Relaxed crystal structures

NbRuWTe6 (P-62c), relaxed in r2SCAN+rVV10:
{"group": "P-62c", "cell": {"a": 6.203, "c": 15.426}, "sites": [["Ru", "2c", "1/3", "2/3", 0.25], ["Nb", "2d", "2/3", "1/3", 0.25], ["W", "2b", 0, 0, 0.25], ["Te", "12i", 0.0137, 0.3389, 0.1347]]}

NbRuWTe6 (Pmn21), relaxed in r2SCAN+rVV10:
{"group": "Pmn2_1", "cell": {"a": 3.636, "b": 18.876, "c": 13.623}, "sites": [["Nb", "2a", 0, 0.2006, 0.5], ["Ru", "2a", 0, 0.6787, 0.0159], ["Ru", "2a", 0, 0.5246, 0.502], ["Nb", "2a", 0, 0.3536, 0.0149], ["W", "2a", 0, 0.8643, 0.4984], ["W", "2a", 0, 0.0184, 0.0146], ["Te", "2a", 0, 0.2918, 0.6517], ["Te", "2a", 0, 0.6114, 0.6573], ["Te", "2a", 0, 0.9502, 0.6569], ["Te", "2a", 0, 0.8845, 0.1121], ["Te", "2a", 0, 0.5511, 0.1075], ["Te", "2a", 0, 0.2166, 0.1091], ["Te", "2a", 0, 0.7639, 0.8575], ["Te", "2a", 0, 0.4467, 0.8662], ["Te", "2a", 0, 0.1052, 0.8563], ["Te", "2a", 0, 0.0632, 0.4047], ["Te", "2a", 0, 0.3971, 0.4118], ["Te", "2a", 0, 0.7309, 0.3989]]}

NbRuWTe6 (P21), relaxed in r2SCAN+rVV10:
{"group": "P2_1", "cell": {"a": 10.657, "b": 14.135, "c": 6.445, "beta": 89.28}, "sites": [["Ru", "2a", 0.0334, 0.5, 0.6969], ["W", "2a", 0.1857, 0.5088, 1.0798], ["W", "2a", 0.3243, 0.4995, 0.7105], ["Ru", "2a", 0.4768, 0.5096, 1.0942], ["Nb", "2a", 0.6342, 0.508, 0.6849], ["Nb", "2a", 0.877, 0.503, 1.1039], ["Te", "2a", 0.0186, 0.6455, 0.9564], ["Te", "2a", 0.3378, 0.6495, 0.961], ["Te", "2a", 0.6719, 0.6281, 0.998], ["Te", "2a", 0.1777, 0.612, 0.4622], ["Te", "2a", 0.4877, 0.6185, 0.4505], ["Te", "2a", 0.8491, 0.6052, 0.4945], ["Te", "2a", 0.1711, 0.3591, 0.8266], ["Te", "2a", 0.4933, 0.3653, 0.8305], ["Te", "2a", 0.8385, 0.3814, 0.7915], ["Te", "2a", 0.0207, 0.3918, 0.3405], ["Te", "2a", 0.333, 0.3964, 0.3277], ["Te", "2a", 0.6626, 0.406, 0.2972]]}

NbRuWTe6 (Cm), relaxed in r2SCAN+rVV10:
{"group": "Cm", "cell": {"a": 18.721, "b": 3.68, "c": 9.392, "beta": 132.21}, "sites": [["Ru", "2a", 0, 0, 0], ["Nb", "2a", 0.6408, 0, 0.9802], ["W", "2a", 0.367, 0, 0.0144], ["Te", "2a", 0.6381, 0, 0.2565], ["Te", "2a", 0.3678, 0, 0.7422], ["Te", "2a", 0.2991, 0, 0.2093], ["Te", "2a", 0.7147, 0, 0.7919], ["Te", "2a", 0.9929, 0, 0.2788], ["Te", "2a", 0.0088, 0, 0.7127]]}

Nb2RuTe6 (C2/m), relaxed in r2SCAN+rVV10:
{"group": "C2/m", "cell": {"a": 14.669, "b": 3.734, "c": 9.379, "beta": 111.92}, "sites": [["Ru", "2a", 0, 0, 0], ["Nb", "4i", 0.3634, 0, 0.7111], ["Te", "4i", 0.0013, 0, 0.2956], ["Te", "4i", 0.2946, 0, 0.3764], ["Te", "4i", 0.3624, 0, 0.9897]]}

NbRuWTe6 (Pmn21), relaxed in r2SCAN+rVV10:
{"group": "Pmn2_1", "cell": {"a": 3.66, "b": 18.971, "c": 13.417}, "sites": [["Nb", "2a", 0, 0.196, 0.5], ["Ru", "2a", 0, 0.6833, 0.0165], ["Ru", "2a", 0, 0.5181, 0.5035], ["W", "2a", 0, 0.3604, 0.0123], ["Nb", "2a", 0, 0.8563, 0.4957], ["W", "2a", 0, 0.0229, 0.0137], ["Te", "2a", 0, 0.2862, 0.6537], ["Te", "2a", 0, 0.6063, 0.6538], ["Te", "2a", 0, 0.9464, 0.6577], ["Te", "2a", 0, 0.8891, 0.1106], ["Te", "2a", 0, 0.5554, 0.108], ["Te", "2a", 0, 0.2277, 0.1079], ["Te", "2a", 0, 0.768, 0.8562], ["Te", "2a", 0, 0.4517, 0.8666], ["Te", "2a", 0, 0.1094, 0.8501], ["Te", "2a", 0, 0.0588, 0.4042], ["Te", "2a", 0, 0.39, 0.4125], ["Te", "2a", 0, 0.7184, 0.3992]]}

NbRuWTe6 (P21), relaxed in r2SCAN+rVV10:
{"group": "P2_1", "cell": {"a": 7.051, "b": 14.272, "c": 19.205, "beta": 90.12}, "sites": [["Nb", "2a", 0.0003, 0.502, 0.2349], ["Nb", "2a", 0.5009, 0.5057, 0.2315], ["Ru", "2a", 0.2861, 0.5128, 0.3624], ["Ru", "2a", 0.7143, 0.5098, 0.3657], ["Ru", "2a", 0.034, 0.5019, 0.5572], ["Ru", "2a", 0.4632, 0.4975, 0.5608], ["Nb", "2a", 0.2476, 0.505, 0.691], ["Nb", "2a", 0.7486, 0.5089, 0.6878], ["W", "2a", -0.0014, 0.4993, 0.9022], ["W", "2a", 0.4999, 0.4995, 0.9025], ["W", "2a", 0.249, 0.5141, 1.0198], ["W", "2a", 0.7508, 0.5142, 1.0199], ["Te", "2a", -0.0028, 0.6346, 0.3327], ["Te", "2a", 0.5042, 0.6513, 0.322], ["Te", "2a", 1.0027, 0.6438, 0.6492], ["Te", "2a", 0.493, 0.6429, 0.6501], ["Te", "2a", -0.0003, 0.6509, 0.9862], ["Te", "2a", 0.4997, 0.6506, 0.9872], ["Te", "2a", 0.2479, 0.6133, 0.1498], ["Te", "2a", 0.7535, 0.6133, 0.1498], ["Te", "2a", 0.2589, 0.6103, 0.4836], ["Te", "2a", 0.7408, 0.5949, 0.4922], ["Te", "2a", 0.2487, 0.607, 0.8213], ["Te", "2a", 0.749, 0.6066, 0.821], ["Te", "2a", 0.2557, 0.3672, 0.2716], ["Te", "2a", 0.7462, 0.3673, 0.2725], ["Te", "2a", 0.2416, 0.3598, 0.5991], ["Te", "2a", 0.7531, 0.3765, 0.5895], ["Te", "2a", 0.2494, 0.3631, 0.9338], ["Te", "2a", 0.7494, 0.363, 0.9347], ["Te", "2a", 0.0003, 0.4074, 0.1012], ["Te", "2a", 0.5003, 0.4068, 0.1007], ["Te", "2a", 0.0071, 0.4165, 0.4308], ["Te", "2a", 0.4909, 0.4004, 0.4398], ["Te", "2a", -0.0044, 0.3967, 0.7733], ["Te", "2a", 0.5012, 0.3978, 0.7736]]}

NbRuWTe6 (P21), relaxed in r2SCAN+rVV10:
{"group": "P2_1", "cell": {"a": 7.087, "b": 13.803, "c": 19.201, "beta": 90.1}, "sites": [["Nb", "2a", 0.876, 0.5, 0.2012], ["Nb", "2a", 0.3768, 0.5045, 0.1978], ["Ru", "2a", 0.1616, 0.5145, 0.3271], ["Ru", "2a", 0.5914, 0.5117, 0.3306], ["Ru", "2a", 0.9103, 0.5056, 0.5222], ["Ru", "2a", 0.34, 0.5023, 0.5259], ["Nb", "2a", 0.1243, 0.5106, 0.6562], ["Nb", "2a", 0.6251, 0.5144, 0.653], ["W", "2a", 0.8741, 0.4996, 0.8682], ["W", "2a", 0.3759, 0.4998, 0.8683], ["W", "2a", 0.1246, 0.5148, 0.9844], ["W", "2a", 0.6262, 0.5147, 0.9845], ["Te", "2a", 0.8728, 0.6407, 0.2962], ["Te", "2a", 0.3809, 0.6576, 0.2871], ["Te", "2a", 0.8796, 0.653, 0.614], ["Te", "2a", 0.3694, 0.6532, 0.6151], ["Te", "2a", 0.8752, 0.6571, 0.9518], ["Te", "2a", 0.3753, 0.6567, 0.9526], ["Te", "2a", 0.1237, 0.6123, 0.1153], ["Te", "2a", 0.6288, 0.6123, 0.1152], ["Te", "2a", 0.1355, 0.616, 0.4475], ["Te", "2a", 0.6181, 0.6006, 0.4568], ["Te", "2a", 0.1245, 0.6107, 0.788], ["Te", "2a", 0.6247, 0.6099, 0.7874], ["Te", "2a", 0.1316, 0.3613, 0.2391], ["Te", "2a", 0.6216, 0.3613, 0.2402], ["Te", "2a", 0.121, 0.3598, 0.5654], ["Te", "2a", 0.6287, 0.3765, 0.5553], ["Te", "2a", 0.1251, 0.3582, 0.8993], ["Te", "2a", 0.625, 0.3576, 0.9], ["Te", "2a", 0.8757, 0.4057, 0.0657], ["Te", "2a", 0.3759, 0.4051, 0.0652], ["Te", "2a", 0.8832, 0.4175, 0.3961], ["Te", "2a", 0.368, 0.4009, 0.4053], ["Te", "2a", 0.8725, 0.399, 0.7381], ["Te", "2a", 0.376, 0.3994, 0.7382]]}

NbRuWTe6 (P21), relaxed in r2SCAN+rVV10:
{"group": "P2_1", "cell": {"a": 7.167, "b": 13.746, "c": 19.224, "beta": 90.35}, "sites": [["Nb", "2a", 0.9121, 0.5031, 0.1769], ["Ru", "2a", 0.3503, 0.5034, 0.1723], ["Ru", "2a", 0.1588, 0.513, 0.3056], ["Nb", "2a", 0.585, 0.5114, 0.3055], ["Nb", "2a", 0.9114, 0.505, 0.5128], ["Ru", "2a", 0.3374, 0.5037, 0.5128], ["Ru", "2a", 0.1453, 0.5127, 0.6455], ["Nb", "2a", 0.5825, 0.5135, 0.6412], ["W", "2a", 0.8733, 0.5021, 0.8498], ["W", "2a", 0.3705, 0.5, 0.852], ["W", "2a", 0.1241, 0.5179, 0.9652], ["W", "2a", 0.6224, 0.5159, 0.9673], ["Te", "2a", 0.8786, 0.6426, 0.2746], ["Te", "2a", 0.3628, 0.6547, 0.257], ["Te", "2a", 0.8757, 0.6469, 0.6081], ["Te", "2a", 0.3496, 0.6556, 0.5962], ["Te", "2a", 0.8707, 0.6588, 0.9359], ["Te", "2a", 0.3756, 0.6589, 0.9358], ["Te", "2a", 0.1296, 0.6193, 0.0943], ["Te", "2a", 0.6222, 0.6063, 0.101], ["Te", "2a", 0.1323, 0.617, 0.4285], ["Te", "2a", 0.6092, 0.6014, 0.4415], ["Te", "2a", 0.1248, 0.6089, 0.7683], ["Te", "2a", 0.6152, 0.6129, 0.7716], ["Te", "2a", 0.144, 0.3614, 0.2229], ["Te", "2a", 0.6205, 0.3697, 0.2107], ["Te", "2a", 0.1332, 0.361, 0.5613], ["Te", "2a", 0.6176, 0.3734, 0.5444], ["Te", "2a", 0.1199, 0.3588, 0.8815], ["Te", "2a", 0.6236, 0.3598, 0.8814], ["Te", "2a", 0.8788, 0.404, 0.0456], ["Te", "2a", 0.3711, 0.4101, 0.0487], ["Te", "2a", 0.8865, 0.415, 0.3771], ["Te", "2a", 0.3647, 0.4003, 0.3902], ["Te", "2a", 0.874, 0.4105, 0.7166], ["Te", "2a", 0.3651, 0.3958, 0.7234]]}

NbRuWTe6 (P-1), relaxed in r2SCAN+rVV10:
{"group": "P-1", "cell": {"a": 7.069, "b": 19.193, "c": 7.368, "alpha": 102.64, "beta": 103.89, "gamma": 90.11}, "sites": [["Nb", "2i", 0.6231, 0.7731, 0.9885], ["Nb", "2i", 0.125, 0.7701, 0.9949], ["Ru", "2i", 0.9149, 0.902, 0.0137], ["Ru", "2i", 0.3414, 0.9048, 0.004], ["W", "2i", 0.6205, 0.4404, 0.9868], ["W", "2i", 0.1223, 0.4406, 0.9867], ["Te", "2i", 0.6865, 0.8938, 0.2617], ["Te", "2i", 0.2075, 0.8858, 0.2945], ["Te", "2i", 0.7005, 0.2128, 0.2882], ["Te", "2i", 0.1913, 0.2123, 0.2877], ["Te", "2i", 0.6992, 0.5524, 0.296], ["Te", "2i", 0.1993, 0.5532, 0.2953], ["Te", "2i", 0.9271, 0.7063, 0.214], ["Te", "2i", 0.4324, 0.7064, 0.2145], ["Te", "2i", 0.9391, 0.0396, 0.216], ["Te", "2i", 0.4118, 0.0457, 0.1817], ["Te", "2i", 0.926, 0.3784, 0.2053], ["Te", "2i", 0.4254, 0.3775, 0.2038]]}

NbRuWTe6 (P-1), relaxed in r2SCAN+rVV10:
{"group": "P-1", "cell": {"a": 7.076, "b": 12.74, "c": 21.001, "alpha": 92.96, "beta": 94.69, "gamma": 90.11}, "sites": [["Nb", "2i", 0.7074, 0.4808, 0.333], ["Nb", "2i", 0.459, 0.1545, 0.3369], ["Nb", "2i", 0.2091, 0.4754, 0.3349], ["Nb", "2i", 0.957, 0.1602, 0.3352], ["Ru", "2i", 0.9945, 0.6691, 0.3396], ["Ru", "2i", 0.1714, 0.9656, 0.3289], ["Ru", "2i", 0.4247, 0.6743, 0.3375], ["Ru", "2i", 0.7414, 0.9603, 0.331], ["W", "2i", 0.1266, 0.1616, 0.0053], ["W", "2i", 0.6264, 0.1618, 0.0054], ["W", "2i", 0.1261, 0.6615, 0.0051], ["W", "2i", 0.6261, 0.6616, 0.0046], ["Te", "2i", 0.7261, 0.6359, 0.4239], ["Te", "2i", 0.4398, 1.0004, 0.2452], ["Te", "2i", 0.2382, 0.6204, 0.4346], ["Te", "2i", 0.9279, 0.0161, 0.2345], ["Te", "2i", 0.7342, 0.1048, 0.4292], ["Te", "2i", 0.4314, 0.528, 0.24], ["Te", "2i", 0.2264, 0.1076, 0.4292], ["Te", "2i", 0.9401, 0.5252, 0.2401], ["Te", "2i", 0.9742, 0.3613, 0.4083], ["Te", "2i", 0.1929, 0.2745, 0.2622], ["Te", "2i", 0.4782, 0.3597, 0.4071], ["Te", "2i", 0.6872, 0.2761, 0.2628], ["Te", "2i", 0.9837, 0.8564, 0.4055], ["Te", "2i", 0.1822, 0.7779, 0.2629], ["Te", "2i", 0.4651, 0.8695, 0.3947], ["Te", "2i", 0.7009, 0.7652, 0.2736], ["Te", "2i", 0.8994, 0.2193, 0.0987], ["Te", "2i", 0.3994, 0.2177, 0.099], ["Te", "2i", 0.898, 0.7193, 0.098], ["Te", "2i", 0.3997, 0.7194, 0.0981], ["Te", "2i", 0.1422, 0.9687, 0.0684], ["Te", "2i", 0.641, 0.9686, 0.0683], ["Te", "2i", 0.1417, 0.4686, 0.0689], ["Te", "2i", 0.6422, 0.4689, 0.0688]]}

NbRuWTe6 (P-1), relaxed in r2SCAN+rVV10:
{"group": "P-1", "cell": {"a": 8.901, "b": 9.958, "c": 12.369, "alpha": 102.08, "beta": 114.82, "gamma": 97.71}, "sites": [["Ru", "2i", 0.0982, 0.0906, 0.1978], ["Ru", "2i", 0.2918, 0.2833, 0.0147], ["Nb", "2i", 0.2083, 0.2145, 0.4678], ["Nb", "2i", 0.3746, 0.3828, 0.2911], ["W", "2i", 0.0347, 0.0536, 0.6296], ["W", "2i", 0.4469, 0.4401, 0.8737], ["Te", "2i", -0.0221, 0.1587, 0.9791], ["Te", "2i", 0.0628, 0.3483, 0.2895], ["Te", "2i", 0.1067, 0.8072, 0.5406], ["Te", "2i", 0.1063, 0.3258, 0.7958], ["Te", "2i", 0.2246, 1.0187, 0.861], ["Te", "2i", 0.266, 0.9662, 0.3658], ["Te", "2i", 0.2401, 0.5237, 0.1212], ["Te", "2i", 0.2814, 0.493, 0.6386], ["Te", "2i", 0.386, 0.1762, 0.7024], ["Te", "2i", 0.3973, 0.1327, 0.1827], ["Te", "2i", 0.3951, 0.6902, 0.9574], ["Te", "2i", 0.4486, 0.6581, 0.47]]}
